Relaxed surfaces of La2BeAl2O7 (P-421m)

Miller indices refer to the conventional cell with roughly a = 7.6 Å, c = 5.2 Å. A slab's termination, or an adsorbate's site, needn't be the most stable one. Unless it was free, the lattice is the bulk crystal's, which may come from another functional.

A (201) slab (16 Al, 8 Be, 16 La and 56 O atoms), relaxed in r2SCAN with the first 38 atoms held:
96
Lattice="7.7091 0 0 0 12.8913 0 0 0 28.4555" pbc="T T F"
La 5.144 9.537 12.139
O 3.855 11.705 12.149
La 6.42 3.178 12.204
O 0.679 1.012 12.288
O 1.049 4.099 12.592
Be 3.855 5.976 12.683
O 5.057 7.145 12.707
O 1.202 11.253 12.659
Be 0 12.422 12.683
O 4.904 1.408 12.774
O 4.534 4.495 13.078
La 2.565 2.328 13.162
O 0 6.692 13.218
La 1.289 8.861 13.227
Al 2.722 11.597 13.482
Al 1.133 5.445 13.701
O 2.652 6.332 13.796
O 6.66 9.494 13.999
O 3.175 10.073 14.24
O 7.03 12.465 14.215
O 2.805 0.153 14.457
O 6.507 3.315 14.659
Al 4.988 4.202 14.755
Al 6.576 10.941 14.974
La 5.144 0.786 15.229
O 3.855 2.955 15.238
La 6.42 7.319 15.294
O 0.679 5.152 15.378
O 1.202 2.502 15.748
O 1.049 8.239 15.681
Be 0 3.671 15.772
Be 3.855 10.117 15.772
O 5.057 11.285 15.797
O 4.904 5.548 15.864
O 4.534 8.635 16.167
La 1.289 0.11 16.316
La 2.565 6.469 16.251
O 0 10.833 16.307
O 6.654 1.05 7.937
O 7.347 4.139 8.221
O 6.95 7.64 8.343
Al 6.643 2.566 8.725
La 5.686 5.512 8.706
Be 0.67 8.133 8.827
O 0.911 9.682 8.988
La 6.703 12.078 9.083
O 1.648 7.008 9.317
O 5.035 3.11 9.39
Al 5.942 8.572 9.406
O 4.55 7.478 9.49
O 5.197 10.153 9.582
O 1.221 12.687 9.697
Be 4.081 1.969 9.908
La 2.538 10.836 9.937
O 4.643 0.521 10.043
La 1.341 4.658 10.114
O 7.658 2.456 10.194
Al 3.026 7.356 10.349
Al 1.174 1.261 10.605
O 2.657 2.287 10.584
O 6.767 5.373 10.835
O 6.812 8.304 11.017
O 3.113 5.832 11.214
O 2.841 8.825 11.339
O 6.532 12.052 11.583
Al 5.017 0.028 11.674
Al 6.548 6.772 11.866
Al 2.693 2.875 16.59
Al 1.163 9.62 16.782
O 2.677 10.486 16.872
O 6.696 0.822 17.116
O 6.967 3.815 17.241
O 2.957 1.343 17.438
O 2.912 4.274 17.62
O 6.511 7.361 17.872
Al 5.029 8.386 17.851
Al 6.88 2.291 18.107
La 5.196 4.989 18.342
O 3.804 7.191 18.262
O 0.789 9.126 18.412
Be 0.226 7.678 18.547
La 6.393 11.703 18.518
O 5.076 9.852 18.758
O 1.342 12.386 18.874
Al 2.088 1.075 19.049
O 0.696 2.169 18.966
O 5.503 2.639 19.139
O 1.18 6.537 19.065
La 2.848 10.461 19.373
O 4.766 12.856 19.468
Be 4.525 1.514 19.629
La 1.832 4.135 19.749
Al 2.789 7.081 19.731
O 3.096 2.007 20.113
O 3.492 5.508 20.234
O 2.799 8.597 20.518

A (101) slab (12 Al, 6 Be, 12 La and 42 O atoms), relaxed in r2SCAN:
72
Lattice="7.7091 0 0 0 9.2801 0 0 0 28.7056" pbc="T T F"
O 6.764 6.747 7.972
O 3.952 5.453 8.24
Be 0.424 6.347 8.544
La 1.059 2.617 8.698
O 1.158 4.928 8.674
Al 5.433 6.072 8.816
O 1.016 7.604 9.248
O 6.628 2.143 9.266
Al 2.806 4.915 9.383
La 6.787 8.879 9.659
O 2.925 3.182 9.84
O 6.145 4.974 10.041
O 4.972 7.423 9.955
O 1.175 0.891 10.406
Al 6.226 3.297 10.537
La 2.728 8.271 10.529
O 2.803 5.765 10.95
O 4.191 0.937 11.086
Be 3.667 2.505 11.262
O 7.667 3.154 11.621
O 4.981 3.343 11.785
Al 1.05 1.786 11.902
La 4.988 5.875 11.949
O 6.609 8.841 12.024
Al 5.011 0.182 12.445
O 2.498 2.652 12.415
La 1.33 5.027 12.657
O 4.039 8.013 12.696
O 1.29 7.648 12.876
Be 0.029 8.716 13.239
O 0.599 0.996 13.414
O 6.71 5.412 13.503
Al 2.778 7.573 13.82
O 4.898 1.071 13.963
La 6.408 2.894 14
O 3.146 5.856 14.044
La 2.553 1.879 14.706
O 1.044 3.702 14.743
O 7.001 8.198 14.661
Al 6.632 6.481 14.885
O 2.855 8.641 15.202
O 4.454 3.777 15.292
Be 3.884 5.337 15.466
O 5.145 6.405 15.83
O 0.185 6.04 16.01
La 5.184 9.026 16.049
O 6.352 2.121 16.291
Al 1.157 4.591 16.26
O 2.755 5.212 16.681
Al 4.904 2.987 16.803
La 1.134 8.178 16.756
O 1.126 1.43 16.921
O 3.812 1.62 17.085
Be 7.521 2.268 17.444
O 0.336 3.837 17.62
O 6.657 8.288 17.756
Al 2.371 1.476 18.168
La 6.583 5.783 18.177
O 5.03 3.882 18.299
O 2.29 9.079 18.664
O 1.117 6.631 18.75
O 6.78 1.592 18.866
La 2.932 5.175 19.047
Al 6.661 9.138 19.322
O 2.774 2.631 19.44
O 4.871 6.449 19.458
Al 1.578 7.982 19.889
La 4.913 2.156 20.008
O 5.013 9.125 20.032
Be 4.279 7.706 20.162
O 0.097 8.6 20.466
O 2.909 7.307 20.734

A (211) slab (16 Al, 8 Be, 16 La and 56 O atoms), relaxed in r2SCAN with the first 39 atoms held:
96
Lattice="9.2801 0 0 3.5282 11.537 0 0 0 27.0467" pbc="T T F"
O 9.929 6.306 11.632
Al 1.369 0.751 11.712
O 4.352 10.622 11.739
La 3.131 6.835 11.786
O 8.839 9.082 11.971
O 3.059 0.603 12.189
La 7.127 1.528 12.2
Al 4.367 3.635 12.167
Be 6.73 5.406 12.235
La 6.394 9.217 12.21
Al 8.889 7.404 12.506
Al 3.015 9.835 12.555
O 9.61 1.738 12.711
La 10.269 4.044 12.745
O 7.2 6.946 12.705
O 5.202 5.042 12.821
O 7.824 4.297 12.854
O 3.819 8.533 13.428
O 11.395 11.003 13.491
O 3.563 2.907 13.555
Be 3.528 1.234 13.669
O 2.392 5.772 13.975
O 5.056 0.69 14.094
O 9.435 7.555 14.165
O 7.053 9.498 14.5
O 7.228 2.278 14.607
Al 7.773 3.944 14.58
La 9.535 10.028 14.653
O 2.434 0.737 14.839
Al 10.772 6.828 15.035
La 9.27 0.873 15.078
O 9.463 3.795 15.056
La 4.251 4.721 15.068
Be 3.854 8.599 15.103
Al 5.891 1.491 15.423
Al 6.013 10.597 15.374
O 6.734 4.93 15.578
La 7.393 7.237 15.613
O 4.324 10.139 15.573
O 3.702 7.919 8.089
O 11.843 11.128 8.332
Be 3.593 6.478 8.411
O 5.758 1.269 8.461
O 4.883 5.632 8.705
O 7.229 7.385 8.685
O 3.591 3.02 8.878
La 5.899 3.517 8.983
O 2.297 5.794 8.997
Al 7.832 8.936 9.079
Al 7.164 0.496 9.178
La 3.975 9.73 9.165
La 9.28 6.155 9.424
O 9.462 8.704 9.462
Al 2.46 4.12 9.569
O 6.724 10.118 9.561
O 9.978 3.802 9.738
Al 5.954 6.624 9.665
Be 9.5 2.313 9.793
La 3.891 0.879 9.852
O 7.978 1.977 9.915
O 1.371 1.302 10.065
O 6.922 5.381 10.504
O 9.973 11.241 10.637
O 5.117 7.735 10.738
Be 9.962 9.573 10.804
O 5.308 2.602 11.146
O 2.989 4.34 11.271
O 11.455 9.005 11.253
O 4.994 7.55 15.693
O 11.623 8.227 15.694
O 6.644 0.162 16.286
O 5.017 2.693 16.336
O 9.949 6.103 16.395
Be 9.917 4.468 16.554
O 8.794 8.953 16.898
O 2.092 3.837 17.024
O 6.498 10.667 17.113
O 4.182 5.528 17.342
Al 4.907 7.119 17.408
O 0.707 1.225 17.521
La 3.263 1.81 17.615
O 8.722 3.987 17.648
Al 8.11 10.32 17.629
O 6.545 6.664 17.828
Al 8.793 2.346 18.025
La 6.277 4.253 17.973
Be 6.715 0.26 18.059
La 10.78 7.766 18.051
La 4.007 10.39 18.194
Al 2.916 4.745 18.331
O 3.925 8.202 18.334
O 7.261 1.77 18.426
O 11.176 10.475 18.434
O 5.12 0.129 18.477
O 3.974 3.466 18.967
O 1.986 5.941 19.122

A (301) slab (20 Al, 10 Be, 20 La and 70 O atoms), relaxed in r2SCAN with the first 56 atoms held:
120
Lattice="7.7091 0 0 0 17.3098 0 0 0 29.2618" pbc="T T F"
O 7.03 14.193 12.104
O 0 8.335 12.153
O 2.805 14.805 12.239
O 0.679 2.579 12.252
O 4.534 6.147 12.408
O 6.66 11.231 12.422
O 3.855 0.392 12.507
O 3.175 11.844 12.556
O 4.904 3.056 12.66
O 2.652 8.083 12.787
Be 0 1.192 12.905
La 2.565 4.031 12.877
Al 1.133 7.194 12.851
La 5.144 15.566 12.885
O 1.202 0.038 13.09
Al 6.576 12.828 13.123
Al 2.722 0.524 13.838
O 5.057 13.314 13.871
Al 4.988 6.158 14.11
La 6.42 9.321 14.084
Be 3.855 12.16 14.056
La 1.289 15.095 14.076
O 6.507 5.269 14.174
O 1.049 10.296 14.301
O 7.03 1.508 14.405
O 2.805 2.121 14.539
O 0 12.96 14.454
O 0.679 7.205 14.553
O 4.534 10.773 14.709
O 6.66 15.856 14.722
O 3.855 5.017 14.808
O 3.175 16.469 14.857
O 4.904 7.681 14.961
O 2.652 12.709 15.088
La 5.144 2.882 15.186
Be 0 5.818 15.206
La 2.565 8.656 15.178
Al 1.133 11.819 15.152
Al 6.576 0.144 15.424
O 1.202 4.663 15.391
Al 2.722 5.149 16.139
O 5.057 0.63 16.172
La 1.289 2.411 16.377
Al 4.988 10.784 16.411
La 6.42 13.947 16.385
Be 3.855 16.785 16.356
O 6.507 9.894 16.475
O 1.049 14.922 16.602
O 7.03 6.134 16.706
O 0 0.276 16.755
O 2.805 6.746 16.84
O 0.679 11.83 16.854
O 6.66 3.172 17.023
O 4.534 15.398 17.009
O 3.855 9.643 17.109
O 3.175 3.785 17.157
O 6.359 1.385 8.049
O 4.584 3.959 8.822
Al 5.833 2.757 8.92
La 6.811 17.112 9.482
La 1.587 5.91 9.616
Be 3.712 3.145 9.731
O 6.585 13.158 9.676
O 1.156 0.949 9.871
O 7.226 3.406 9.854
Al 5.19 14.065 9.887
O 7.209 9.715 9.98
O 0.676 15.316 10.03
O 7.069 6.614 10.091
O 4.613 1.865 10.156
O 3.894 13.01 10.177
O 4.875 15.708 10.187
O 2.359 3.575 10.342
O 2.912 7.276 10.343
Al 0.907 2.533 10.51
La 5.429 10.948 10.49
Be 0.103 13.852 10.593
La 2.45 16.565 10.606
Al 6.67 8.185 10.712
O 1.165 12.678 10.979
O 5.063 8.662 11.344
Al 2.74 13.175 11.508
La 6.44 4.83 11.71
Be 3.809 7.57 11.661
Al 5.036 1.526 11.833
La 1.271 10.434 11.754
O 6.513 0.58 11.871
O 1.085 5.636 12.055
O 4.939 12.341 17.207
O 2.658 0.087 17.391
Al 1.181 16.452 17.429
La 5.125 7.544 17.508
Be 7.663 10.408 17.601
La 2.585 13.147 17.552
Al 6.595 4.802 17.754
O 1.208 9.315 17.918
O 5.02 5.299 18.282
Al 2.816 9.792 18.55
La 6.305 1.412 18.656
Be 3.958 4.125 18.668
La 1.574 7.029 18.772
Al 4.761 15.444 18.752
O 6.766 10.702 18.919
O 6.213 14.402 18.92
O 1.02 2.269 19.075
O 0.04 4.967 19.085
O 0.758 16.112 19.106
O 4.531 2.662 19.232
O 3.214 11.363 19.171
O 3.354 8.262 19.282
Al 1.336 3.912 19.375
O 3.371 14.571 19.408
O 5.011 17.028 19.39
Be 7.566 14.832 19.531
O 2.73 4.819 19.586
La 5.442 12.068 19.646
La 2.957 0.866 19.78
Al 1.979 15.22 20.342
O 0.73 14.018 20.44
O 2.504 16.593 21.213
